Relaxed structures from a DFT study of an O vacancy holding one H in amorphous In-Ga oxide (In:Ga = 2:1)

They can include metastable forms and reference structures, such as a clean host or a free molecule. Learned potentials proposed many of the starting structures, and made any amorphous part.

A periodic cell (Ga24In48O108), relaxed in r2SCAN:
180
Lattice="13.1454 0 0 0 13.1454 0 0 0 13.1454" pbc="T T T"
Ga 4.767 2.728 0.04
In 7.576 0.806 0.115
Ga 10.747 2.616 0.167
O 11.876 6.023 0.314
O 4.655 6.551 0.477
O 9.67 8.191 0.526
O 3.311 11.726 0.485
In 12.003 12.702 0.589
O 11.299 10.681 0.699
O 9.044 12.624 0.72
O 7.012 5.202 0.847
O 2.287 8.676 0.819
O 5.877 12.786 0.752
O 3.728 1.252 0.946
O 1.488 5.714 0.943
O 7.197 9.888 0.934
O 0.595 0.902 1.005
O 9.058 2.147 0.998
O 6.33 2.335 1.011
In 9.185 10.551 1.035
In 7.933 7.102 1.155
O 3.827 3.936 1.257
In 13.032 4.497 1.426
In 5.422 10.946 1.553
O 0.98 10.92 1.772
O 11.451 3.075 1.95
In 10.917 6.964 1.889
Ga 12.534 9.882 1.903
In 2.275 12.992 1.868
In 7.844 3.66 2.017
O 12.822 8.042 2.067
In 5.269 5.659 2.325
O 4.416 9.355 2.377
In 5.308 1.031 2.47
O 9.244 5.597 2.457
O 11.438 0.04 2.589
In 9.243 0.587 2.582
Ga 2.912 3.652 2.81
O 6.705 7.237 2.792
In 2.398 9.569 2.794
In 12.875 1.661 2.886
O 1.109 3.356 2.914
O 9.294 11.345 3.022
O 4.01 12.512 3.137
O 12.173 5.588 3.159
O 6.231 4.078 3.289
O 9.976 8.131 3.341
O 7.143 0.733 3.414
O 8.981 2.77 3.613
O 11.898 10.255 3.597
O 1.364 0.457 3.749
O 3.934 2.303 3.749
In 10.561 4.121 3.727
O 3.65 5.124 3.676
Ga 0.287 6.905 3.72
O 6.205 11.026 3.665
O 1.877 7.911 3.906
In 5.695 8.761 4.008
Ga 10.906 11.819 4.036
In 8.556 6.883 4.334
O 1.572 10.661 4.533
O 12.009 2.628 4.6
In 8.07 10.869 4.628
Ga 4.657 11.566 4.611
O 9.668 0.223 4.681
Ga 10.895 8.986 4.715
O 1.248 5.688 4.862
O 4.752 7.152 4.894
O 7.624 8.777 4.905
In 5.129 3.793 4.997
Ga 0.806 12.25 4.955
In 7.989 1.627 5.127
Ga 2.977 6.506 5.07
O 12.444 7.829 5.11
O 4.256 9.902 5.21
In 3.044 1.241 5.344
O 9.865 5.304 5.344
O 12.179 12.513 5.327
In 0.371 3.908 5.366
O 10.134 10.605 5.443
O 7.211 5.843 5.499
In 1.05 9.043 5.763
In 11.127 1.134 5.971
O 4.273 12.699 6.026
O 6.818 3.104 6.099
O 9.893 7.99 6.091
O 1.832 2.786 6.303
O 4.114 5.228 6.331
Ga 5.718 6.426 6.407
O 1.663 13.059 6.428
In 11.314 6.508 6.485
O 2.487 7.729 6.542
O 4.433 2.341 6.573
O 9.539 2.47 6.636
O 7.362 10.804 6.574
In 8.242 4.506 6.794
O 12.318 4.759 6.829
O 7.333 0.624 6.94
O 12.628 9.931 7.019
In 8.234 8.936 7.101
In 3.995 9.121 7.14
O 5.917 8.121 7.223
In 10.924 11.137 7.342
O 12.356 1.952 7.42
Ga 3.102 12.053 7.444
O 2.14 10.411 7.465
Ga 6.02 2.084 7.691
In 3.2 3.918 7.658
O 10.298 13.098 7.708
In 6.39 12.072 7.811
O 6.475 5.431 7.919
In 1.017 1.337 8.007
Ga 8.897 1.274 8.012
In 11.275 3.556 8.225
O 4.579 11.069 8.2
O 9.529 4.781 8.444
Ga 0.633 10.035 8.487
O 9.491 10.144 8.461
O 11.259 6.951 8.556
O 7.593 2.514 8.695
O 2.574 0.06 8.842
O 8.218 7.595 8.76
O 5.428 0.674 8.942
O 4.822 3.279 8.974
O 2.164 5.364 8.97
O 2.094 2.755 9.094
Ga 9.565 6.471 9.209
O 3.936 8.51 9.196
In 6.142 7.686 9.263
O 0.715 8.37 9.254
O 10.088 2.033 9.425
Ga 5.887 4.673 9.482
O 12.934 11.268 9.511
O 7.632 12.196 9.555
In 2.447 7.236 9.758
O 12.463 3.994 9.887
Ga 12.314 7.587 9.921
Ga 1.138 4.215 9.992
Ga 8.955 10.957 10.022
In 3.725 1.678 10.05
O 6.381 9.593 10.051
O 0.086 1.022 10.188
In 11.202 0.565 10.347
O 5.162 6.219 10.306
In 4.388 10.362 10.3
Ga 6.402 0.198 10.502
In 1.351 12.431 10.469
In 8.557 3.031 10.563
O 7.253 4.574 10.699
O 10.457 11.846 10.731
O 11.117 8.718 10.789
O 2.404 10.666 10.84
O 9.905 6.394 11.02
O 13.143 6.386 11.051
O 7.778 1.175 11.281
O 5.215 12.089 11.275
In 11.971 10.489 11.399
O 2.515 0.687 11.613
O 1.835 3.69 11.622
In 11.551 5.008 11.587
O 8.812 9.861 11.581
O 5.052 1.459 11.715
O 2.63 7.062 11.841
Ga 9.593 8.089 11.761
O 9.964 3.667 11.987
O 4.69 4.13 11.972
In 6.168 5.664 12.144
In 6.784 9.408 12.075
In 0.751 1.905 12.161
O 7.474 7.42 12.225
O 0.169 11.948 12.238
O 4.703 9.419 12.372
O 11.332 1.038 12.454
O 0.106 9.212 12.488
Ga 4.229 13.084 12.628
In 2.984 5.094 12.748
O 12.546 3.402 12.793
In 1.759 10.458 12.852
In 0.576 7.299 13.04
Ga 3.757 8.043 13.084

A periodic cell (Ga24HIn48O107, charge +1), relaxed in r2SCAN:
180
Lattice="13.1454 0 0 0 13.1454 0 0 0 13.1454" pbc="T T T"
In 7.526 0.77 0.134
Ga 10.739 2.615 0.143
Ga 4.764 2.722 0.1
O 11.891 6.023 0.298
O 4.665 6.54 0.375
O 9.691 8.17 0.509
O 3.306 11.725 0.592
In 11.958 12.741 0.593
O 2.295 8.617 0.697
O 11.24 10.738 0.701
O 9.008 12.617 0.729
O 7.014 5.137 0.787
O 5.83 12.738 0.835
O 1.501 5.715 0.886
O 0.584 0.902 1.009
O 3.719 1.246 1.02
O 9.051 2.126 0.97
O 7.194 9.834 0.956
O 6.317 2.288 1.069
In 7.98 7.011 1.111
In 9.157 10.55 1.052
O 3.828 3.975 1.279
In 13.045 4.501 1.409
In 5.33 10.807 1.375
Ga 12.516 9.825 1.791
O 1.006 10.851 1.849
O 11.445 3.078 1.926
In 10.932 6.941 1.878
In 2.267 13.025 1.948
In 7.868 3.63 1.994
O 12.854 7.993 2.14
In 5.276 5.584 2.186
O 9.236 5.574 2.41
O 4.337 9.322 2.424
In 5.308 0.989 2.547
O 11.41 0.037 2.607
In 9.233 0.581 2.591
O 6.685 7.174 2.72
In 2.304 9.369 2.662
In 12.847 1.686 2.86
O 1.121 3.396 2.926
Ga 2.92 3.756 2.864
O 9.259 11.344 3.03
O 6.263 4.087 3.248
O 12.151 5.552 3.163
O 9.952 8.1 3.302
O 7.153 0.659 3.472
O 11.887 10.226 3.542
O 3.864 12.773 3.526
O 8.994 2.722 3.595
O 3.693 5.297 3.647
O 1.223 0.442 3.735
In 10.561 4.091 3.72
Ga 0.24 6.876 3.749
O 6.054 10.939 3.687
O 3.967 2.444 3.781
In 5.773 8.714 3.848
O 1.811 7.948 4.02
Ga 10.893 11.785 4.023
In 8.526 6.871 4.303
O 12.006 2.618 4.595
In 7.995 10.915 4.597
O 9.682 0.197 4.71
Ga 10.843 8.97 4.672
O 1.523 10.658 4.683
Ga 4.543 11.42 4.744
O 7.615 8.791 4.835
O 1.257 5.682 4.863
In 5.224 3.869 4.992
H 2.453 10.703 5.036
Ga 0.756 12.356 5.03
In 8.016 1.611 5.145
Ga 2.97 6.536 5.093
O 4.623 7.535 5.102
O 12.365 7.786 5.13
In 3.231 1.187 5.308
O 9.78 5.287 5.293
In 0.4 3.872 5.361
O 7.085 5.853 5.404
O 10.114 10.573 5.425
O 12.139 12.444 5.415
In 0.899 8.903 5.9
In 11.134 1.13 5.981
O 6.873 3.117 6.091
O 9.819 7.951 6.052
O 4.468 12.681 6.205
O 1.896 2.767 6.271
O 4.143 5.303 6.287
Ga 5.712 6.532 6.412
O 1.789 13.078 6.393
In 11.216 6.454 6.489
O 7.35 10.826 6.544
O 4.502 2.377 6.562
O 2.444 7.735 6.632
O 9.585 2.472 6.652
In 8.222 4.56 6.755
O 12.283 4.735 6.765
O 7.371 0.655 6.977
In 8.23 8.967 7.091
In 4.022 9.159 7.053
O 12.62 9.933 7.09
O 5.989 8.215 7.237
In 10.902 11.154 7.308
O 12.405 1.937 7.405
O 2.149 10.455 7.482
Ga 3.171 12.067 7.521
In 3.237 3.919 7.609
Ga 6.043 2.099 7.718
In 6.349 12.114 7.753
O 10.339 13.116 7.795
O 6.498 5.495 7.877
Ga 8.915 1.309 8.032
In 1.084 1.35 7.972
In 11.274 3.54 8.194
O 9.584 4.872 8.316
O 4.606 11.038 8.265
O 9.491 10.157 8.444
O 11.263 7.014 8.524
Ga 0.66 10.081 8.537
O 7.61 2.561 8.705
O 8.227 7.635 8.776
O 2.579 0.062 8.878
O 2.153 5.344 8.895
O 5.426 0.704 8.977
O 4.844 3.312 8.959
O 2.143 2.754 9.076
O 3.966 8.523 9.139
Ga 9.574 6.504 9.191
In 6.154 7.705 9.265
O 0.748 8.395 9.261
O 10.095 2.069 9.442
Ga 5.936 4.692 9.426
O 7.591 12.155 9.541
In 2.486 7.222 9.629
O 12.953 11.279 9.585
O 12.471 4.017 9.845
Ga 1.151 4.192 9.945
Ga 12.337 7.599 9.879
Ga 8.954 10.965 10.009
In 3.75 1.733 10.106
O 6.36 9.578 10.115
O 0.107 1.029 10.188
In 11.226 0.542 10.265
O 5.165 6.207 10.263
In 4.394 10.361 10.324
Ga 6.395 0.148 10.505
In 1.369 12.443 10.502
In 8.538 2.994 10.613
O 7.292 4.594 10.652
O 10.445 11.854 10.739
O 11.195 8.729 10.811
O 2.409 10.649 10.909
O 9.943 6.408 10.992
O 13.139 6.404 11.033
O 7.753 1.141 11.297
O 5.186 12.092 11.324
In 11.944 10.516 11.466
O 1.84 3.67 11.582
In 11.56 5.003 11.561
O 8.845 9.839 11.564
O 2.524 0.684 11.656
O 2.643 7.052 11.73
O 5.045 1.46 11.784
Ga 9.662 8.093 11.752
O 9.953 3.693 11.994
O 4.694 4.09 11.983
In 6.172 5.635 12.091
In 6.84 9.351 12.087
In 0.727 1.9 12.158
O 7.485 7.371 12.212
O 0.178 11.947 12.286
O 11.345 1.052 12.413
O 4.752 9.482 12.504
In 2.983 5.079 12.692
Ga 4.201 13.103 12.676
O 12.547 3.415 12.778
O 13.114 9.26 12.8
Ga 3.767 8.01 12.944
In 1.73 10.488 12.897
In 0.568 7.283 12.976

A periodic cell (Ga24HIn48O107, charge +1), relaxed in HSE06:
180
Lattice="13.1454 0 0 0 13.1454 0 0 0 13.1454" pbc="T T T"
Ga 4.749 2.732 0.114
In 7.489 0.797 0.152
Ga 10.714 2.621 0.171
O 11.876 6.006 0.292
O 4.635 6.529 0.376
O 9.68 8.13 0.497
O 3.285 11.742 0.593
In 12.005 12.733 0.623
O 2.304 8.625 0.684
O 11.215 10.752 0.702
O 6.986 5.114 0.8
O 8.935 12.649 0.784
O 5.804 12.736 0.844
O 1.471 5.722 0.852
O 7.207 9.89 0.913
O 0.599 0.91 1.002
O 3.711 1.245 1.038
O 9.016 2.16 0.992
O 6.287 2.288 1.095
In 7.979 6.966 1.104
In 9.142 10.606 1.084
O 3.807 3.973 1.275
In 5.311 10.788 1.302
In 13.036 4.501 1.399
Ga 12.504 9.813 1.77
O 11.441 3.082 1.937
In 10.92 6.93 1.869
O 0.998 10.826 1.85
In 7.828 3.63 2.031
In 2.281 13.04 1.952
O 12.825 7.983 2.134
In 5.256 5.607 2.193
O 9.22 5.592 2.411
O 4.326 9.402 2.464
O 11.411 0.052 2.597
In 9.229 0.614 2.595
In 5.303 0.962 2.55
In 2.298 9.36 2.647
O 6.663 7.203 2.681
In 12.851 1.699 2.858
O 1.118 3.395 2.886
Ga 2.914 3.754 2.862
O 12.142 5.551 3.149
O 9.254 11.345 3.055
O 6.239 4.132 3.271
O 9.96 8.09 3.301
O 7.151 0.72 3.468
O 11.873 10.229 3.518
O 8.987 2.761 3.613
O 3.658 5.312 3.614
O 3.871 12.788 3.564
O 1.209 0.427 3.697
In 10.569 4.092 3.725
Ga 0.224 6.875 3.74
O 6.077 10.936 3.733
O 3.96 2.453 3.797
In 5.774 8.722 3.843
O 1.793 7.946 3.992
Ga 10.898 11.797 4.01
In 8.541 6.877 4.296
O 12.032 2.631 4.602
In 8.005 10.877 4.611
O 9.697 0.237 4.678
Ga 10.85 8.974 4.653
O 1.523 10.659 4.697
O 7.614 8.774 4.836
Ga 4.562 11.41 4.767
O 1.244 5.685 4.858
In 5.227 3.845 5.003
O 4.643 7.492 5.05
Ga 0.768 12.364 5.012
Ga 2.97 6.54 5.056
O 12.367 7.789 5.13
H 2.438 10.693 5.066
In 8.03 1.615 5.15
In 3.276 1.175 5.315
O 9.8 5.296 5.287
In 0.402 3.888 5.39
O 7.125 5.874 5.413
O 10.129 10.575 5.412
O 12.152 12.46 5.382
In 0.892 8.904 5.885
In 11.146 1.129 5.978
O 9.832 7.958 6.045
O 6.891 3.117 6.093
O 4.484 12.678 6.228
O 1.908 2.789 6.284
O 4.15 5.281 6.262
Ga 5.713 6.522 6.385
O 1.813 13.101 6.359
In 11.216 6.456 6.485
O 4.519 2.374 6.567
O 2.457 7.763 6.58
O 7.384 10.805 6.566
O 9.603 2.471 6.657
In 8.232 4.571 6.738
O 12.269 4.734 6.775
O 7.361 0.648 6.968
In 4.016 9.179 7.043
In 8.248 8.949 7.09
O 12.638 9.958 7.085
O 5.952 8.197 7.226
In 10.895 11.146 7.286
O 12.414 1.917 7.426
O 2.161 10.473 7.494
Ga 3.184 12.072 7.532
In 3.26 3.924 7.617
Ga 6.062 2.083 7.72
In 6.365 12.099 7.746
O 10.3 13.094 7.682
In 1.119 1.377 7.923
O 6.497 5.468 7.852
Ga 8.934 1.286 8.014
In 11.272 3.524 8.196
O 9.585 4.867 8.306
O 4.619 11.053 8.287
O 9.516 10.142 8.436
O 11.251 7.022 8.513
Ga 0.674 10.079 8.533
O 7.629 2.512 8.714
O 8.208 7.614 8.746
O 2.547 0.069 8.864
O 2.166 5.342 8.899
O 5.432 0.702 8.992
O 4.855 3.31 8.957
O 2.159 2.748 9.081
O 3.945 8.532 9.13
Ga 9.568 6.501 9.181
In 6.134 7.711 9.243
O 0.752 8.377 9.23
O 10.104 2.023 9.446
Ga 5.957 4.689 9.414
O 7.594 12.124 9.539
In 2.486 7.222 9.626
O 13.002 11.256 9.619
O 12.475 4.035 9.832
Ga 1.157 4.183 9.936
Ga 12.34 7.592 9.86
Ga 8.98 10.953 9.995
In 3.775 1.731 10.105
O 6.325 9.546 10.141
O 5.199 6.202 10.249
O 0.09 1.036 10.302
In 4.395 10.369 10.331
In 11.219 0.588 10.412
Ga 6.409 0.119 10.501
In 1.372 12.461 10.514
In 8.534 2.958 10.609
O 7.277 4.542 10.667
O 10.469 11.854 10.713
O 11.239 8.737 10.816
O 2.432 10.679 10.942
O 9.953 6.422 10.976
O 13.118 6.413 11.039
O 7.738 1.121 11.318
O 5.183 12.102 11.33
O 8.85 9.795 11.513
In 11.965 10.528 11.456
O 2.544 0.694 11.646
O 1.827 3.697 11.585
In 11.563 4.987 11.56
O 2.649 7.057 11.713
O 5.034 1.476 11.805
Ga 9.723 8.1 11.755
O 9.97 3.66 11.963
O 4.673 4.098 11.995
In 6.161 5.607 12.094
In 6.865 9.308 12.084
In 0.779 1.926 12.184
O 7.432 7.331 12.246
O 0.179 11.938 12.301
O 11.247 1.014 12.506
O 4.777 9.477 12.541
In 2.977 5.092 12.7
Ga 4.195 13.117 12.677
O 12.537 3.389 12.786
O 13.104 9.264 12.828
Ga 3.765 8.006 12.93
In 1.726 10.49 12.906
In 0.544 7.284 12.966

A periodic cell (Ga24HIn48O107, charge +1), relaxed in r2SCAN:
180
Lattice="13.1454 0 0 0 13.1454 0 0 0 13.1454" pbc="T T T"
Ga 3.808 8.095 0.147
In 7.576 0.708 0.155
Ga 10.83 2.572 0.169
O 11.893 5.988 0.342
O 3.251 11.784 0.335
O 4.777 6.58 0.44
O 9.647 8.143 0.52
O 5.931 12.534 0.549
In 12.123 12.648 0.65
O 11.303 10.645 0.694
O 9.087 12.587 0.741
O 6.452 2.401 0.837
O 7.158 5.306 0.824
O 2.269 8.739 0.894
O 0.685 0.923 1.043
O 9.132 2.109 0.958
O 1.527 5.704 1.027
O 7.229 9.675 1.041
O 3.953 1.236 1.087
In 7.741 7.419 1.083
In 9.201 10.534 1.055
O 3.873 3.976 1.339
In 5.205 10.806 1.411
In 13.037 4.488 1.466
O 0.888 10.939 1.765
In 2.373 13.034 1.832
In 8.068 3.714 1.924
In 10.839 6.874 1.887
Ga 12.515 9.834 1.915
O 11.512 3.018 1.97
O 12.775 7.986 2.069
In 5.376 5.5 2.17
O 4.454 9.061 2.307
O 11.508 0.002 2.61
In 9.348 0.607 2.563
In 5.49 1.725 2.624
O 9.323 5.421 2.573
O 6.729 7.074 2.838
In 2.423 9.725 2.84
In 12.951 1.655 2.913
Ga 2.889 3.951 2.921
O 3.596 11.615 2.915
O 1.131 3.439 2.996
O 6.236 3.767 3.144
O 9.279 11.27 3.054
O 12.164 5.567 3.213
O 7.26 0.736 3.276
O 9.9 8.035 3.348
O 9.052 2.727 3.604
O 11.869 10.179 3.612
O 3.84 5.423 3.685
Ga 0.274 6.939 3.696
O 1.509 0.491 3.781
In 10.605 4.081 3.814
O 6.06 10.87 3.833
H 4.934 0.456 3.905
O 3.85 2.627 3.897
O 1.836 8.024 3.938
In 5.771 8.658 3.879
Ga 10.917 11.773 4.06
In 8.488 6.758 4.334
Ga 4.746 12.058 4.29
O 12.069 2.6 4.627
In 8.058 10.778 4.641
O 9.732 0.18 4.669
Ga 10.826 8.924 4.698
O 1.604 10.667 4.665
O 1.333 5.707 4.753
O 7.595 8.676 4.912
In 5.267 3.998 5.043
Ga 0.874 12.295 4.978
In 8.044 1.553 5.083
Ga 2.946 6.68 5.089
O 12.382 7.786 5.116
In 0.412 3.957 5.33
O 6.879 5.728 5.317
O 4.545 7.781 5.296
O 12.229 12.483 5.309
In 3.038 1.368 5.404
O 9.719 5.274 5.426
O 10.13 10.554 5.459
In 0.903 9.062 5.784
O 4.14 12.581 5.942
In 11.174 1.096 5.979
O 6.861 3.036 6.042
O 9.841 7.952 6.119
O 1.84 2.888 6.373
O 4.135 5.386 6.353
Ga 5.729 6.506 6.527
In 11.262 6.495 6.532
O 1.651 13.133 6.476
O 4.465 2.394 6.598
O 9.552 2.418 6.62
O 2.305 7.744 6.622
O 7.4 10.734 6.593
In 8.255 4.404 6.81
O 12.267 4.74 6.754
O 7.328 0.57 6.894
O 12.588 9.896 7.105
In 8.255 8.901 7.192
In 3.915 8.954 7.261
O 5.973 8.137 7.401
In 10.905 11.106 7.357
Ga 3.058 12.018 7.419
O 12.361 1.925 7.452
O 2.13 10.379 7.496
Ga 6.044 2.042 7.657
In 3.25 3.982 7.687
O 10.295 13.059 7.668
In 6.398 12.014 7.789
O 6.588 5.369 7.869
Ga 8.917 1.219 7.995
In 1.028 1.359 8.065
O 4.574 10.961 8.077
In 11.31 3.536 8.238
O 9.555 4.728 8.46
Ga 0.627 10.037 8.547
O 9.501 10.117 8.511
O 11.257 6.904 8.604
O 7.613 2.469 8.675
O 2.614 0.023 8.857
O 5.448 0.641 8.891
O 8.248 7.57 8.868
O 4.868 3.279 8.982
O 2.2 5.388 9.017
O 2.15 2.764 9.116
Ga 9.572 6.393 9.265
O 0.678 8.379 9.314
O 3.907 8.447 9.308
O 10.109 1.974 9.421
Ga 5.993 4.631 9.447
In 6.204 7.71 9.436
O 12.942 11.295 9.545
O 7.665 12.195 9.508
O 12.509 4.002 9.885
In 2.351 7.241 9.908
In 3.754 1.641 10.022
Ga 1.187 4.207 10.013
Ga 12.282 7.587 9.974
Ga 8.987 10.988 10.043
O 6.332 9.66 10.079
O 0.129 1.037 10.188
O 5.238 6.145 10.284
In 4.335 10.377 10.251
In 11.259 0.563 10.389
Ga 6.442 0.186 10.451
In 1.385 12.441 10.498
In 8.6 2.946 10.585
O 7.331 4.523 10.695
O 10.477 11.86 10.747
O 11.066 8.723 10.806
O 2.373 10.62 10.814
O 0.035 6.402 11.084
O 9.93 6.36 11.069
O 5.172 12.106 11.123
O 7.791 1.115 11.307
In 11.959 10.48 11.424
O 2.532 0.735 11.628
In 11.592 4.989 11.603
O 8.804 9.924 11.63
O 5.066 1.445 11.696
O 1.868 3.728 11.659
Ga 9.544 8.075 11.753
O 10.035 3.603 11.972
O 4.717 4.149 12.024
O 2.669 7.11 11.97
In 6.251 5.634 12.114
O 7.446 7.514 12.089
In 6.78 9.554 12.082
In 0.789 1.919 12.173
O 0.188 11.929 12.235
O 11.463 0.999 12.493
O 0.103 9.169 12.463
O 4.737 9.532 12.577
Ga 4.346 13.043 12.606
O 12.595 3.407 12.81
In 3.015 5.121 12.783
In 1.72 10.442 12.847
Ga 4.797 2.696 13.134
In 0.587 7.29 13.114

A periodic cell (Ga24HIn48O107, charge +1), relaxed in HSE06:
180
Lattice="13.1454 0 0 0 13.1454 0 0 0 13.1454" pbc="T T T"
Ga 3.794 8.081 0.101
In 7.544 0.719 0.174
Ga 10.825 2.573 0.176
O 11.882 5.967 0.341
O 3.237 11.803 0.339
O 4.754 6.575 0.438
O 9.647 8.101 0.519
O 5.912 12.521 0.534
O 11.269 10.67 0.705
In 12.148 12.647 0.668
O 7.138 5.303 0.837
O 9.031 12.614 0.794
O 6.436 2.401 0.852
O 2.293 8.752 0.885
O 0.698 0.924 1.046
O 9.115 2.142 0.963
O 1.504 5.709 0.983
O 7.254 9.68 1.023
O 3.955 1.247 1.109
In 7.745 7.41 1.083
In 9.181 10.577 1.096
O 3.863 3.98 1.341
In 5.163 10.795 1.362
In 13.036 4.488 1.459
O 0.878 10.919 1.768
In 2.393 13.061 1.843
In 8.052 3.726 1.943
In 10.836 6.858 1.885
Ga 12.5 9.82 1.884
O 11.519 3.021 1.968
O 12.756 7.975 2.068
In 5.361 5.514 2.169
O 4.456 9.107 2.35
O 11.503 0.024 2.598
In 9.349 0.656 2.566
In 5.485 1.739 2.638
O 9.317 5.42 2.571
O 6.719 7.09 2.825
In 2.42 9.734 2.838
In 12.957 1.668 2.911
Ga 2.895 3.945 2.925
O 3.592 11.63 2.91
O 1.136 3.445 2.968
O 6.217 3.783 3.148
O 9.261 11.262 3.084
O 12.16 5.566 3.203
O 7.263 0.783 3.281
O 9.903 8.012 3.35
O 9.054 2.751 3.612
O 11.844 10.182 3.58
O 3.828 5.428 3.674
Ga 0.261 6.946 3.692
O 1.508 0.503 3.778
In 10.61 4.09 3.806
H 4.944 0.464 3.917
O 3.851 2.631 3.914
O 1.824 8.033 3.924
In 5.772 8.665 3.89
O 6.058 10.864 3.919
Ga 10.911 11.784 4.045
In 8.483 6.757 4.323
Ga 4.74 12.06 4.285
O 9.746 0.212 4.646
O 12.086 2.622 4.622
O 1.322 5.715 4.748
Ga 10.827 8.928 4.676
O 1.591 10.676 4.664
In 8.056 10.753 4.664
O 7.596 8.662 4.919
Ga 0.877 12.31 4.976
In 8.055 1.556 5.087
In 5.276 3.987 5.051
Ga 2.941 6.693 5.059
O 12.384 7.798 5.116
In 0.417 3.97 5.349
O 6.893 5.726 5.318
O 4.55 7.758 5.283
O 12.23 12.503 5.279
In 3.04 1.377 5.419
O 9.722 5.286 5.413
O 10.14 10.557 5.45
In 0.9 9.073 5.771
O 4.1 12.592 5.922
In 11.186 1.107 5.966
O 6.877 3.034 6.045
O 9.859 7.963 6.114
O 4.149 5.36 6.346
O 1.853 2.904 6.372
O 1.639 0.005 6.482
Ga 5.724 6.494 6.516
In 11.259 6.499 6.518
O 4.481 2.389 6.6
O 9.56 2.418 6.612
O 2.309 7.768 6.59
O 7.442 10.714 6.625
O 12.258 4.749 6.75
In 8.261 4.417 6.786
O 7.331 0.56 6.892
O 12.608 9.936 7.097
In 8.296 8.894 7.197
In 3.909 8.947 7.269
In 10.902 11.11 7.332
O 12.367 1.934 7.45
O 5.935 8.116 7.402
Ga 3.061 12.023 7.418
O 2.147 10.383 7.507
O 10.292 13.055 7.618
Ga 6.061 2.027 7.657
In 3.269 3.969 7.687
In 6.423 12 7.793
O 6.6 5.353 7.859
Ga 8.938 1.222 7.979
In 1.021 1.352 8.078
O 4.589 10.967 8.065
In 11.318 3.539 8.237
O 9.569 4.736 8.426
Ga 0.637 10.034 8.543
O 9.537 10.116 8.509
O 11.25 6.921 8.584
O 7.627 2.435 8.683
O 8.241 7.56 8.841
O 2.603 0.017 8.861
O 5.46 0.633 8.893
O 4.874 3.273 8.983
O 2.211 5.377 9.018
O 2.161 2.748 9.109
Ga 9.575 6.392 9.247
O 0.677 8.373 9.309
O 3.88 8.451 9.307
O 10.117 1.952 9.427
Ga 6.015 4.619 9.44
In 6.202 7.705 9.417
O 7.657 12.151 9.525
O 12.983 11.271 9.58
O 12.521 4.019 9.871
In 2.342 7.232 9.893
In 3.766 1.623 10.014
Ga 1.2 4.189 10.003
Ga 12.274 7.584 9.958
Ga 9.013 10.973 10.042
O 6.294 9.626 10.107
O 0.121 1.03 10.216
In 4.33 10.38 10.241
O 5.281 6.138 10.278
Ga 6.446 0.159 10.448
In 11.256 0.578 10.451
In 1.392 12.437 10.516
In 8.595 2.908 10.593
O 7.324 4.475 10.71
O 10.496 11.857 10.738
O 11.095 8.728 10.819
O 2.392 10.63 10.855
O 9.945 6.369 11.045
O 0.008 6.416 11.091
O 5.142 12.119 11.105
O 7.767 1.095 11.327
In 11.975 10.483 11.425
O 2.527 0.741 11.619
In 11.597 4.977 11.601
O 8.801 9.883 11.592
O 5.041 1.454 11.707
O 1.865 3.733 11.656
Ga 9.578 8.071 11.763
O 10.056 3.578 11.943
O 2.662 7.104 11.946
O 4.71 4.159 12.042
In 6.255 5.615 12.117
O 7.433 7.483 12.113
In 6.795 9.508 12.084
In 0.815 1.927 12.182
O 0.187 11.926 12.248
O 11.424 0.978 12.534
O 0.074 9.188 12.546
O 4.76 9.526 12.608
Ga 4.338 13.047 12.599
O 12.599 3.388 12.81
In 3.011 5.123 12.783
In 1.714 10.448 12.869
Ga 4.789 2.702 13.144
In 0.563 7.286 13.1
